Relaxed structures from a DFT study of Sn at the coincidence interface of Cu(111) with Ti(0001)

They can include metastable forms and reference structures, such as a clean host or a free molecule. Learned potentials proposed many of the starting structures, and made any amorphous part.

A periodic cell (Cu83SnTi36), relaxed in r2SCAN with the first 21 atoms held:
120
Lattice="7.5846 4.379 0 -7.5846 4.379 0 0 0 23.9018" pbc="T T T"
Ti -0.795 1.485 19.975
Ti -3.324 2.944 19.976
Ti 1.733 2.944 19.976
Ti -5.852 4.404 19.991
Ti -0.795 4.404 19.991
Ti 4.261 4.404 19.991
Ti -3.324 5.864 19.975
Ti 1.733 5.864 19.975
Ti -0.795 7.323 19.976
Cu -2.06 2.221 22.222
Cu 0.474 2.211 22.222
Cu 2.997 2.221 22.222
Cu -3.33 4.401 22.222
Cu 1.727 4.401 22.222
Cu 6.783 4.401 22.222
Cu -2.054 6.59 22.222
Cu 0.469 6.6 22.222
Cu 3.002 6.59 22.222
Cu -5.852 4.404 22.43
Cu -0.795 4.404 22.43
Cu 4.261 4.404 22.43
Cu -0.796 1.488 0.435
Cu -3.322 5.868 0.434
Cu 1.735 5.865 0.435
Cu 1.734 1.508 0.474
Cu -4.569 3.667 0.475
Cu -2.076 3.669 0.477
Cu 0.486 3.666 0.477
Cu 2.981 3.667 0.478
Cu 5.543 3.668 0.477
Cu -0.793 5.886 0.476
Cu 4.262 5.886 0.477
Cu 0.452 8.046 0.475
Cu 0.466 0.76 2.513
Cu -3.323 2.949 2.537
Cu -0.797 2.945 2.518
Cu 1.733 2.948 2.537
Cu 4.264 2.947 2.52
Cu -4.584 5.141 2.513
Cu -2.059 5.142 2.518
Cu 0.473 5.137 2.518
Cu 2.996 5.137 2.521
Cu 5.526 5.14 2.521
Cu -0.794 7.328 2.536
Cu 1.735 7.323 2.513
Cu -2.061 2.222 4.585
Cu 0.466 2.219 4.575
Cu 3.002 2.22 4.578
Cu -5.849 4.41 4.563
Cu -3.32 4.417 4.575
Cu -0.792 4.41 4.574
Cu 1.736 4.408 4.584
Cu 4.264 4.41 4.586
Cu 6.791 4.415 4.577
Cu -2.055 6.602 4.584
Cu 0.475 6.597 4.576
Cu 2.997 6.597 4.577
Cu -0.802 1.498 6.637
Cu 1.735 1.494 6.62
Cu -4.581 3.686 6.62
Cu -2.057 3.687 6.633
Cu 0.473 3.679 6.634
Cu 3.006 3.675 6.644
Cu 5.536 3.691 6.645
Cu -3.31 5.882 6.637
Cu -0.786 5.873 6.634
Cu 1.74 5.862 6.637
Cu 4.257 5.873 6.645
Cu 0.475 8.06 6.62
Cu 0.438 0.765 8.654
Cu -3.319 2.951 8.699
Cu -0.786 2.97 8.693
Cu 1.744 2.958 8.698
Cu 4.293 2.967 8.717
Cu -2.042 5.133 8.693
Cu 0.458 5.141 8.695
Cu 3.001 5.115 8.716
Cu -4.564 5.178 8.655
Cu 5.506 5.162 8.718
Cu -0.794 7.339 8.699
Cu 1.757 7.301 8.656
Cu 0.466 2.22 10.753
Cu -2.007 2.325 10.79
Cu 3.075 2.37 10.841
Cu -3.32 4.435 10.76
Cu 1.632 4.413 10.787
Cu 6.632 4.415 10.838
Cu -1.992 6.517 10.783
Cu 3.093 6.466 10.834
Cu 0.484 6.602 10.764
Sn -5.847 4.415 10.859
Cu -0.789 4.414 10.885
Cu 4.267 4.412 10.861
Ti 0.027 2.993 13.114
Ti 5.086 2.978 13.083
Ti -2.419 4.387 13.118
Ti 2.623 4.394 13.086
Ti 0.015 5.811 13.117
Ti 5.084 5.82 13.084
Ti -5.017 2.948 13.177
Ti -7.519 4.396 13.181
Ti -5.007 5.845 13.183
Ti -0.807 1.5 15.34
Ti -3.309 2.938 15.344
Ti 1.724 2.954 15.345
Ti 4.262 4.399 15.35
Ti 1.722 5.844 15.341
Ti -3.301 5.863 15.342
Ti -0.806 7.305 15.345
Ti -5.85 4.399 15.409
Ti -0.794 4.399 15.391
Ti -2.483 1.469 17.751
Ti -5.01 2.947 17.759
Ti 0.047 2.948 17.755
Ti 5.102 2.951 17.752
Ti -7.524 4.401 17.758
Ti -2.466 4.399 17.755
Ti 2.593 4.4 17.751
Ti -5.008 5.852 17.759
Ti 0.046 5.851 17.754

A periodic cell (Cu83SnTi36), relaxed in r2SCAN with the first 21 atoms held:
120
Lattice="7.5846 4.379 0 -7.5846 4.379 0 0 0 23.9018" pbc="T T T"
Ti -0.795 1.485 19.975
Ti -3.324 2.944 19.976
Ti 1.733 2.944 19.976
Ti -5.852 4.404 19.991
Ti -0.795 4.404 19.991
Ti 4.261 4.404 19.991
Ti -3.324 5.864 19.975
Ti 1.733 5.864 19.975
Ti -0.795 7.323 19.976
Cu -2.06 2.221 22.222
Cu 0.474 2.211 22.222
Cu 2.997 2.221 22.222
Cu -3.33 4.401 22.222
Cu 1.727 4.401 22.222
Cu 6.783 4.401 22.222
Cu -2.054 6.59 22.222
Cu 0.469 6.6 22.222
Cu 3.002 6.59 22.222
Cu -5.852 4.404 22.43
Cu -0.795 4.404 22.43
Cu 4.261 4.404 22.43
Cu -0.779 1.469 0.434
Cu -3.307 5.848 0.437
Cu 1.75 5.848 0.436
Cu 1.75 1.491 0.477
Cu 5.557 3.65 0.474
Cu -4.557 3.65 0.475
Cu -2.062 3.65 0.479
Cu 0.501 3.65 0.473
Cu 2.996 3.65 0.478
Cu -0.78 5.869 0.481
Cu 4.277 5.871 0.48
Cu 0.467 8.027 0.478
Cu 0.495 0.727 2.515
Cu -3.297 2.92 2.541
Cu -0.767 2.913 2.514
Cu 1.762 2.917 2.535
Cu 4.29 2.915 2.52
Cu -4.559 5.108 2.519
Cu -2.035 5.108 2.523
Cu 0.498 5.107 2.518
Cu 3.025 5.108 2.522
Cu 5.555 5.108 2.518
Cu -0.77 7.295 2.54
Cu 1.76 7.29 2.517
Cu -2.017 2.176 4.58
Cu 0.508 2.172 4.571
Cu 3.04 2.174 4.582
Cu -5.812 4.361 4.573
Cu -3.285 4.37 4.59
Cu -0.755 4.361 4.574
Cu 1.776 4.365 4.577
Cu 4.305 4.366 4.58
Cu 6.831 4.367 4.578
Cu -2.023 6.553 4.588
Cu 0.509 6.55 4.585
Cu 3.035 6.555 4.583
Cu -0.739 1.434 6.636
Cu 1.785 1.43 6.627
Cu -4.537 3.628 6.64
Cu -2.008 3.627 6.638
Cu 0.528 3.622 6.624
Cu 3.062 3.623 6.633
Cu 5.588 3.629 6.638
Cu -0.748 5.805 6.635
Cu 1.789 5.807 6.641
Cu 4.314 5.817 6.636
Cu 0.524 7.993 6.634
Cu -3.271 5.816 6.66
Cu 0.525 0.639 8.679
Cu -3.273 2.885 8.692
Cu -0.729 2.901 8.671
Cu 1.828 2.889 8.664
Cu 4.366 2.897 8.709
Cu -4.537 5.084 8.71
Cu -2.001 5.055 8.728
Cu 0.508 5.084 8.687
Cu 3.068 5.06 8.7
Cu 5.569 5.084 8.7
Cu -0.736 7.239 8.693
Cu 1.819 7.249 8.697
Cu 1.739 4.396 10.729
Cu -1.999 2.238 10.752
Cu 3.241 2.224 10.801
Cu 6.693 4.225 10.776
Cu -3.342 4.312 10.768
Cu -1.919 6.409 10.841
Cu 3.12 6.445 10.829
Cu 0.592 6.582 10.769
Sn 0.604 2.044 10.889
Cu -5.734 4.23 10.871
Cu -0.732 4.352 10.921
Cu 4.312 4.36 10.872
Ti -2.523 1.461 13.087
Ti -5.03 2.968 13.133
Ti 5.066 3.007 13.119
Ti -7.5 4.425 13.102
Ti 2.601 4.403 13.083
Ti -2.47 4.461 13.095
Ti -5.053 5.835 13.116
Ti -0.019 5.885 13.093
Ti -0.047 3.087 13.312
Ti -3.284 2.97 15.323
Ti 1.688 5.834 15.318
Ti -3.361 5.875 15.341
Ti -0.792 7.36 15.341
Ti -0.836 1.456 15.357
Ti 1.766 2.96 15.363
Ti -5.877 4.43 15.373
Ti -0.862 4.51 15.429
Ti 4.219 4.46 15.366
Ti -5.016 2.954 17.738
Ti 0.033 2.966 17.748
Ti 5.093 2.962 17.738
Ti 0.056 0.035 17.761
Ti -2.49 1.483 17.757
Ti 2.562 1.48 17.762
Ti -2.488 4.415 17.764
Ti 2.58 4.41 17.757
Ti 0.041 5.875 17.762

A periodic cell (Cu83SnTi36), relaxed in r2SCAN with the first 21 atoms held:
120
Lattice="7.5846 4.379 0 -7.5846 4.379 0 0 0 23.9018" pbc="T T T"
Ti -0.795 1.485 19.975
Ti -3.324 2.944 19.976
Ti 1.733 2.944 19.976
Ti -5.852 4.404 19.991
Ti -0.795 4.404 19.991
Ti 4.261 4.404 19.991
Ti -3.324 5.864 19.975
Ti 1.733 5.864 19.975
Ti -0.795 7.323 19.976
Cu -2.06 2.221 22.222
Cu 0.474 2.211 22.222
Cu 2.997 2.221 22.222
Cu -3.33 4.401 22.222
Cu 1.727 4.401 22.222
Cu 6.783 4.401 22.222
Cu -2.054 6.59 22.222
Cu 0.469 6.6 22.222
Cu 3.002 6.59 22.222
Cu -5.852 4.404 22.43
Cu -0.795 4.404 22.43
Cu 4.261 4.404 22.43
Cu -0.786 1.493 0.432
Cu -3.317 5.874 0.437
Cu 1.744 5.875 0.436
Cu 1.742 1.514 0.475
Cu -4.564 3.675 0.479
Cu -2.07 3.674 0.474
Cu 0.496 3.674 0.472
Cu 2.99 3.675 0.481
Cu 5.551 3.672 0.478
Cu -0.786 5.892 0.474
Cu 4.271 5.893 0.474
Cu 0.459 8.051 0.481
Cu 0.483 0.77 2.516
Cu -3.308 2.964 2.534
Cu -0.778 2.958 2.506
Cu 1.75 2.963 2.534
Cu 4.278 2.958 2.525
Cu -4.575 5.155 2.522
Cu -2.048 5.151 2.514
Cu 0.49 5.153 2.512
Cu 3.018 5.156 2.522
Cu 5.546 5.151 2.514
Cu -0.78 7.333 2.542
Cu 1.749 7.337 2.526
Cu -2.034 2.238 4.567
Cu 0.492 2.237 4.567
Cu 3.017 2.244 4.59
Cu -5.833 4.428 4.587
Cu -3.311 4.439 4.576
Cu -0.77 4.43 4.56
Cu 1.77 4.44 4.572
Cu 4.293 4.429 4.583
Cu 6.814 4.417 4.576
Cu -2.042 6.61 4.59
Cu 0.496 6.61 4.59
Cu 3.025 6.624 4.588
Cu -0.763 1.478 6.603
Cu 1.76 1.517 6.646
Cu -2.054 3.724 6.593
Cu 0.536 3.73 6.591
Cu 3.043 3.713 6.644
Cu 5.559 3.697 6.646
Cu -0.767 5.897 6.642
Cu 4.291 5.899 6.643
Cu 0.504 8.071 6.649
Cu -4.562 3.717 6.652
Cu -3.305 5.903 6.657
Cu 1.779 5.904 6.651
Cu 0.55 0.712 8.746
Cu -3.342 2.984 8.734
Cu 1.856 2.978 8.731
Cu 4.32 2.991 8.732
Cu 5.503 5.134 8.731
Cu -4.56 5.184 8.733
Cu -2.059 5.218 8.727
Cu 3.03 5.152 8.724
Cu 0.522 5.264 8.724
Cu -0.756 7.375 8.722
Cu 1.795 7.363 8.732
Sn -0.726 2.985 8.778
Cu 3.114 2.347 10.845
Cu -3.39 4.468 10.823
Cu 1.658 4.453 10.802
Cu 6.711 4.469 10.814
Cu 3.078 6.537 10.81
Cu -1.953 6.581 10.806
Cu 0.545 6.735 10.841
Cu 0.637 2.127 10.925
Cu -5.794 4.407 10.898
Cu 4.287 4.449 10.907
Cu -2.013 2.358 10.963
Cu -0.769 4.487 10.99
Ti -5.027 2.96 13.109
Ti 5.063 2.952 13.11
Ti -7.497 4.389 13.099
Ti -2.455 4.379 13.13
Ti 2.598 4.353 13.101
Ti -5.059 5.815 13.116
Ti 0.026 5.826 13.134
Ti -0.023 2.969 13.157
Ti 5.056 5.777 13.171
Ti 1.714 2.935 15.344
Ti -3.339 5.849 15.337
Ti 1.743 5.845 15.327
Ti -0.817 7.329 15.333
Ti -0.796 1.458 15.351
Ti -3.331 2.94 15.35
Ti -5.87 4.376 15.369
Ti -0.818 4.402 15.392
Ti 4.227 4.366 15.389
Ti -2.489 1.464 17.757
Ti -5.014 2.943 17.754
Ti 0.036 2.946 17.76
Ti -7.527 4.395 17.756
Ti -2.474 4.397 17.76
Ti 2.58 4.395 17.756
Ti -5.018 5.846 17.75
Ti 0.044 5.851 17.753
Ti -2.486 7.319 17.754

A periodic cell (Cu83SnTi36), relaxed in r2SCAN with the first 21 atoms held:
120
Lattice="7.5846 4.379 0 -7.5846 4.379 0 0 0 23.9018" pbc="T T T"
Ti -0.795 1.485 19.975
Ti -3.324 2.944 19.976
Ti 1.733 2.944 19.976
Ti -5.852 4.404 19.991
Ti -0.795 4.404 19.991
Ti 4.261 4.404 19.991
Ti -3.324 5.864 19.975
Ti 1.733 5.864 19.975
Ti -0.795 7.323 19.976
Cu -2.06 2.221 22.222
Cu 0.474 2.211 22.222
Cu 2.997 2.221 22.222
Cu -3.33 4.401 22.222
Cu 1.727 4.401 22.222
Cu 6.783 4.401 22.222
Cu -2.054 6.59 22.222
Cu 0.469 6.6 22.222
Cu 3.002 6.59 22.222
Cu -5.852 4.404 22.43
Cu -0.795 4.404 22.43
Cu 4.261 4.404 22.43
Cu -0.793 1.488 0.434
Cu -3.323 5.866 0.434
Cu 1.734 5.865 0.434
Cu 1.735 1.506 0.473
Cu -4.569 3.664 0.478
Cu -2.077 3.668 0.479
Cu 0.487 3.667 0.473
Cu 2.982 3.667 0.474
Cu 5.546 3.668 0.478
Cu -0.795 5.886 0.478
Cu 4.265 5.886 0.477
Cu 0.453 8.044 0.479
Cu 0.472 0.757 2.514
Cu -3.321 2.949 2.543
Cu -0.793 2.948 2.514
Cu 1.736 2.949 2.525
Cu 4.267 2.947 2.514
Cu -4.584 5.137 2.514
Cu -2.064 5.142 2.521
Cu 0.471 5.14 2.515
Cu 3.002 5.139 2.514
Cu 5.537 5.143 2.521
Cu -0.792 7.328 2.545
Cu 1.736 7.317 2.521
Cu -2.049 2.225 4.589
Cu 0.471 2.218 4.564
Cu 3.004 2.218 4.565
Cu -5.847 4.393 4.568
Cu -3.326 4.413 4.588
Cu -0.803 4.417 4.568
Cu 1.738 4.414 4.565
Cu 4.28 4.416 4.568
Cu 6.801 4.414 4.59
Cu -2.061 6.604 4.59
Cu 0.472 6.591 4.591
Cu 3.003 6.59 4.588
Cu 1.738 1.454 6.589
Cu -4.581 3.671 6.644
Cu -2.061 3.687 6.644
Cu 0.445 3.703 6.589
Cu 3.039 3.699 6.588
Cu 5.543 3.691 6.649
Cu -0.801 5.876 6.65
Cu 4.278 5.876 6.645
Cu 0.478 8.048 6.65
Cu -0.786 1.492 6.654
Cu -3.316 5.873 6.653
Cu 1.738 5.87 6.654
Cu 0.44 0.685 8.749
Cu -3.314 2.954 8.717
Cu -0.841 2.959 8.728
Cu 4.357 2.957 8.748
Cu -4.558 5.092 8.728
Cu -2.054 5.121 8.726
Cu 0.427 5.218 8.75
Cu 3.04 5.186 8.728
Cu 5.518 5.157 8.726
Cu -0.788 7.334 8.72
Cu 1.761 7.338 8.726
Sn 1.741 2.956 8.77
Cu -2.023 2.301 10.816
Cu -3.397 4.406 10.813
Cu 6.66 4.397 10.819
Cu -1.964 6.496 10.816
Cu 3.059 6.54 10.809
Cu 0.525 6.732 10.822
Cu 0.491 2.077 10.93
Cu 3.123 2.308 10.935
Cu -5.816 4.411 10.912
Cu -0.802 4.387 10.912
Cu 4.254 4.435 10.911
Cu 1.607 4.482 10.933
Ti -2.485 1.445 13.113
Ti -5.036 2.961 13.112
Ti 5.083 2.975 13.1
Ti -7.492 4.399 13.103
Ti -2.445 4.408 13.115
Ti 0.029 5.822 13.102
Ti 0.032 3.006 13.161
Ti 2.644 4.376 13.164
Ti -5.054 5.81 13.162
Ti -0.788 1.48 15.339
Ti -3.327 2.94 15.325
Ti -3.323 5.873 15.338
Ti 1.724 5.858 15.339
Ti -0.798 7.32 15.328
Ti 1.73 2.939 15.37
Ti -5.857 4.383 15.386
Ti -0.807 4.414 15.387
Ti 4.28 4.404 15.386
Ti -2.478 1.476 17.755
Ti -5.008 2.944 17.755
Ti 5.104 2.946 17.753
Ti 0.045 2.95 17.76
Ti -7.526 4.401 17.752
Ti -2.471 4.4 17.755
Ti 2.593 4.402 17.76
Ti -5.01 5.848 17.76
Ti 0.048 5.853 17.752

A periodic cell (Cu84SnTi36), relaxed in r2SCAN with the first 21 atoms held:
121
Lattice="7.5846 4.379 0 -7.5846 4.379 0 0 0 23.9018" pbc="T T T"
Ti -0.795 1.485 19.975
Ti -3.324 2.944 19.976
Ti 1.733 2.944 19.976
Ti -5.852 4.404 19.991
Ti -0.795 4.404 19.991
Ti 4.261 4.404 19.991
Ti -3.324 5.864 19.975
Ti 1.733 5.864 19.975
Ti -0.795 7.323 19.976
Cu -2.06 2.221 22.222
Cu 0.474 2.211 22.222
Cu 2.997 2.221 22.222
Cu -3.33 4.401 22.222
Cu 1.727 4.401 22.222
Cu 6.783 4.401 22.222
Cu -2.054 6.59 22.222
Cu 0.469 6.6 22.222
Cu 3.002 6.59 22.222
Cu -5.852 4.404 22.43
Cu -0.795 4.404 22.43
Cu 4.261 4.404 22.43
Cu -0.789 1.486 0.428
Cu -3.316 5.866 0.422
Cu 1.739 5.866 0.422
Cu 1.74 1.508 0.466
Cu -4.56 3.665 0.464
Cu -2.069 3.664 0.468
Cu 0.491 3.665 0.467
Cu 2.982 3.666 0.467
Cu 5.548 3.667 0.463
Cu -0.788 5.888 0.463
Cu 4.268 5.886 0.466
Cu 0.458 8.047 0.465
Cu 0.48 0.762 2.502
Cu -3.308 2.943 2.522
Cu -0.784 2.941 2.508
Cu 1.737 2.947 2.523
Cu 4.269 2.946 2.493
Cu -4.571 5.139 2.493
Cu -2.048 5.138 2.492
Cu 0.479 5.141 2.494
Cu 3.001 5.138 2.496
Cu 5.536 5.138 2.501
Cu -0.783 7.334 2.51
Cu 1.749 7.326 2.493
Cu 3.01 2.221 4.545
Cu -5.826 4.415 4.543
Cu -3.301 4.408 4.543
Cu -0.778 4.407 4.545
Cu 4.267 4.41 4.542
Cu -2.039 6.604 4.529
Cu 0.493 6.609 4.536
Cu -2.039 2.208 4.572
Cu 0.478 2.217 4.579
Cu 1.733 4.414 4.554
Cu 6.809 4.422 4.554
Cu 3.013 6.594 4.551
Cu 1.755 1.494 6.612
Cu -4.556 3.671 6.584
Cu -2.027 3.67 6.595
Cu 0.479 3.684 6.633
Cu 2.989 3.694 6.581
Cu 5.535 3.707 6.565
Cu -3.29 5.879 6.556
Cu -0.748 5.879 6.559
Cu 1.75 5.876 6.604
Cu 4.28 5.864 6.619
Cu 0.508 8.08 6.588
Cu -0.772 1.49 6.673
Cu -0.82 7.362 8.533
Cu -3.27 2.962 8.646
Cu 4.235 2.984 8.555
Cu -4.523 5.111 8.581
Cu -1.974 5.161 8.555
Cu 1.771 7.307 8.65
Cu 0.512 0.745 8.72
Cu 1.764 2.926 8.677
Cu -0.728 2.973 8.744
Cu 0.531 5.139 8.698
Cu 3.015 5.163 8.676
Cu 5.518 5.177 8.738
Cu -2.972 4.454 10.614
Cu -2.261 6.716 10.569
Cu 2.996 1.939 10.673
Cu -5.186 4.007 10.783
Cu 3.68 4.141 10.809
Cu -3.552 2.123 10.945
Cu -0.655 4.971 10.876
Cu 1.849 5.747 10.875
Sn 0.11 7.465 10.907
Cu 1.207 3.532 10.97
Cu 0.654 1.281 11.118
Cu -1.287 2.732 11.071
Cu 5.904 4.788 11.106
Ti 2.553 1.478 13.108
Ti -2.49 4.35 13.085
Ti 2.604 4.382 13.134
Ti -2.442 7.321 13.052
Ti 2.507 7.299 13.111
Ti -2.502 1.505 13.244
Ti 0.044 2.926 13.223
Ti 0.061 5.77 13.219
Ti -0.001 0.079 13.336
Ti -3.309 5.878 15.316
Ti 1.724 2.934 15.38
Ti -3.379 2.968 15.38
Ti 4.296 4.343 15.367
Ti -5.823 4.406 15.389
Ti -0.847 4.367 15.405
Ti 1.76 5.85 15.377
Ti -0.824 7.286 15.403
Ti -0.819 1.523 15.487
Ti -2.513 1.471 17.77
Ti 5.1 2.949 17.755
Ti -5.028 2.959 17.774
Ti 0.05 2.971 17.786
Ti -7.515 4.393 17.774
Ti -2.47 4.401 17.751
Ti 2.606 4.396 17.762
Ti -5.011 5.843 17.752
Ti 0.041 5.835 17.768

A slab (Cu84SnTi36, net moment 9 μB), relaxed in r2SCAN with the first 21 atoms held:
121
Lattice="7.5846 4.379 0 -7.5846 4.379 0 0 0 34.55" pbc="T T F"
Ti -0.796 1.485 13.37
Ti -3.325 2.944 13.371
Ti 1.732 2.944 13.371
Ti -5.853 4.404 13.387
Ti -0.796 4.404 13.387
Ti 4.26 4.404 13.387
Ti -3.324 5.863 13.37
Ti 1.732 5.863 13.37
Ti -0.796 7.323 13.371
Cu -2.06 2.221 15.617
Cu 0.474 2.211 15.617
Cu 2.997 2.221 15.617
Cu -3.33 4.401 15.617
Cu 1.726 4.401 15.617
Cu 6.783 4.401 15.617
Cu -2.054 6.59 15.617
Cu 0.468 6.6 15.617
Cu 3.002 6.59 15.617
Cu -5.853 4.404 15.825
Cu -0.796 4.404 15.825
Cu 4.26 4.404 15.825
Sn 2.546 4.4 4.371
Ti 2.579 1.567 6.393
Ti 0.129 2.978 6.39
Ti 5.044 2.982 6.391
Ti 0.129 5.826 6.39
Ti 5.044 5.822 6.391
Ti 2.579 7.237 6.392
Ti -7.537 4.403 6.6
Ti -2.479 4.402 6.645
Ti 2.579 4.402 6.968
Ti -0.853 1.592 8.672
Ti -3.39 2.82 8.704
Ti -5.724 4.402 8.667
Ti -0.651 4.402 8.7
Ti -3.39 5.985 8.705
Ti -0.852 7.213 8.671
Ti 1.645 2.783 8.826
Ti 4.451 4.402 8.815
Ti 1.645 6.022 8.826
Ti -7.519 4.402 11.086
Ti -2.462 4.401 11.101
Ti 2.598 4.401 11.083
Ti -2.484 1.475 11.164
Ti -5.012 2.973 11.162
Ti 0.024 2.959 11.162
Ti 5.102 2.952 11.163
Ti -5.013 5.833 11.163
Ti 0.023 5.848 11.162
Cu -0.792 1.486 17.744
Cu -3.32 5.865 17.744
Cu 1.736 5.865 17.744
Cu 1.736 1.505 17.785
Cu -4.569 3.666 17.784
Cu -2.073 3.666 17.786
Cu 0.488 3.666 17.785
Cu 2.983 3.666 17.786
Cu 5.544 3.666 17.785
Cu -0.793 5.884 17.785
Cu 4.264 5.884 17.785
Cu 0.455 8.045 17.786
Cu 0.47 0.758 19.836
Cu -0.792 2.943 19.836
Cu 4.264 2.943 19.835
Cu -4.583 5.137 19.836
Cu -2.058 5.137 19.836
Cu 0.474 5.137 19.836
Cu 2.998 5.137 19.836
Cu 5.53 5.137 19.836
Cu 1.736 7.322 19.835
Cu -3.321 2.946 19.853
Cu 1.736 2.946 19.854
Cu -0.793 7.325 19.853
Cu -2.056 2.215 21.907
Cu 0.47 2.215 21.907
Cu 3 2.215 21.907
Cu -5.849 4.405 21.902
Cu -3.321 4.407 21.907
Cu -0.793 4.405 21.902
Cu 1.735 4.407 21.907
Cu 4.263 4.405 21.902
Cu 6.791 4.407 21.907
Cu -2.058 6.594 21.906
Cu 0.472 6.594 21.907
Cu 2.998 6.594 21.907
Cu -0.79 1.488 23.973
Cu 1.738 1.487 23.971
Cu -4.583 3.677 23.971
Cu -2.054 3.677 23.971
Cu 0.474 3.677 23.971
Cu 3.002 3.677 23.971
Cu 5.53 3.677 23.971
Cu -3.318 5.867 23.973
Cu -0.79 5.866 23.971
Cu 1.738 5.867 23.973
Cu 4.266 5.866 23.971
Cu 0.474 8.056 23.971
Cu 0.477 0.759 26.03
Cu -3.316 2.949 26.03
Cu -0.787 2.949 26.03
Cu 1.741 2.949 26.03
Cu 4.269 2.949 26.03
Cu -4.579 5.138 26.031
Cu -2.051 5.138 26.031
Cu 0.477 5.138 26.03
Cu 3.005 5.138 26.031
Cu 5.533 5.138 26.03
Cu -0.787 7.328 26.03
Cu 1.741 7.328 26.03
Cu -2.052 2.219 28.072
Cu 0.477 2.219 28.073
Cu 3.005 2.219 28.072
Cu -5.844 4.408 28.072
Cu -3.316 4.409 28.073
Cu -0.787 4.409 28.072
Cu 1.741 4.409 28.073
Cu 4.269 4.409 28.072
Cu 6.797 4.409 28.073
Cu -2.052 6.598 28.072
Cu 0.477 6.598 28.072
Cu 3.005 6.598 28.072

A slab (Cu84SnTi36, net moment 9 μB), relaxed in r2SCAN with the first 21 atoms held:
121
Lattice="7.5846 4.379 0 -7.5846 4.379 0 0 0 34.55" pbc="T T F"
Ti -0.796 1.485 13.37
Ti -3.325 2.944 13.371
Ti 1.732 2.944 13.371
Ti -5.853 4.404 13.387
Ti -0.796 4.404 13.387
Ti 4.26 4.404 13.387
Ti -3.324 5.863 13.37
Ti 1.732 5.863 13.37
Ti -0.796 7.323 13.371
Cu -2.06 2.221 15.617
Cu 0.474 2.211 15.617
Cu 2.997 2.221 15.617
Cu -3.33 4.401 15.617
Cu 1.726 4.401 15.617
Cu 6.783 4.401 15.617
Cu -2.054 6.59 15.617
Cu 0.468 6.6 15.617
Cu 3.002 6.59 15.617
Cu -5.853 4.404 15.825
Cu -0.796 4.404 15.825
Cu 4.26 4.404 15.825
Sn -2.467 7.295 4.372
Ti 2.647 1.53 6.392
Ti 2.638 4.373 6.391
Ti 7.555 4.365 6.392
Ti -2.491 4.493 6.389
Ti 5.099 5.793 6.39
Ti -0.026 5.916 6.389
Ti -5.011 2.945 6.601
Ti 0.046 2.946 6.646
Ti 5.101 2.948 6.97
Ti -0.87 1.366 8.705
Ti -3.202 2.949 8.671
Ti 1.873 2.948 8.705
Ti -5.917 4.516 8.667
Ti -0.869 4.53 8.701
Ti 1.666 5.76 8.672
Ti 4.165 4.57 8.815
Ti -3.419 5.707 8.826
Ti -0.613 7.327 8.826
Ti -5.018 2.959 11.085
Ti 0.038 2.96 11.099
Ti 5.093 2.963 11.081
Ti -2.488 1.478 11.164
Ti -7.511 4.414 11.163
Ti -2.456 4.389 11.162
Ti 2.583 4.405 11.164
Ti -5.034 5.845 11.163
Ti 0.045 5.835 11.163
Cu -0.792 1.486 17.744
Cu -3.32 5.866 17.744
Cu 1.737 5.866 17.744
Cu 1.736 1.506 17.785
Cu -4.568 3.666 17.784
Cu -2.073 3.667 17.786
Cu 0.488 3.666 17.784
Cu 2.984 3.667 17.786
Cu 5.544 3.666 17.784
Cu -0.792 5.885 17.785
Cu 4.264 5.885 17.785
Cu 0.456 8.046 17.787
Cu 0.47 0.758 19.836
Cu -0.791 2.943 19.836
Cu 4.265 2.943 19.836
Cu -4.582 5.137 19.835
Cu -2.058 5.137 19.836
Cu 0.474 5.137 19.836
Cu 2.999 5.137 19.836
Cu 5.531 5.137 19.835
Cu 1.737 7.322 19.836
Cu -3.32 2.947 19.854
Cu 1.736 2.947 19.853
Cu -0.792 7.326 19.854
Cu -2.055 2.215 21.907
Cu 0.471 2.216 21.907
Cu 3.001 2.216 21.907
Cu -5.849 4.406 21.902
Cu -3.321 4.407 21.907
Cu -0.792 4.406 21.902
Cu 1.736 4.407 21.907
Cu 4.264 4.406 21.902
Cu 6.792 4.407 21.907
Cu -2.057 6.595 21.907
Cu 0.473 6.594 21.907
Cu 2.999 6.595 21.907
Cu -0.789 1.488 23.973
Cu 1.739 1.488 23.971
Cu -4.582 3.678 23.971
Cu -2.053 3.678 23.971
Cu 0.474 3.678 23.971
Cu 3.003 3.678 23.971
Cu 5.531 3.678 23.971
Cu -3.317 5.867 23.973
Cu -0.789 5.867 23.971
Cu 1.739 5.867 23.973
Cu 4.267 5.867 23.971
Cu 0.475 8.056 23.971
Cu 0.478 0.76 26.031
Cu -3.315 2.949 26.03
Cu -0.786 2.95 26.031
Cu 1.742 2.949 26.03
Cu 4.27 2.95 26.031
Cu -4.579 5.139 26.03
Cu -2.05 5.139 26.031
Cu 0.478 5.139 26.03
Cu 3.006 5.139 26.031
Cu 5.534 5.139 26.03
Cu -0.787 7.328 26.03
Cu 1.742 7.329 26.03
Cu -2.051 2.219 28.072
Cu 0.477 2.219 28.073
Cu 3.006 2.219 28.072
Cu -5.843 4.409 28.072
Cu -3.315 4.409 28.073
Cu -0.787 4.409 28.072
Cu 1.742 4.409 28.073
Cu 4.27 4.409 28.072
Cu 6.798 4.409 28.073
Cu -2.051 6.598 28.073
Cu 0.477 6.598 28.072
Cu 3.006 6.598 28.073
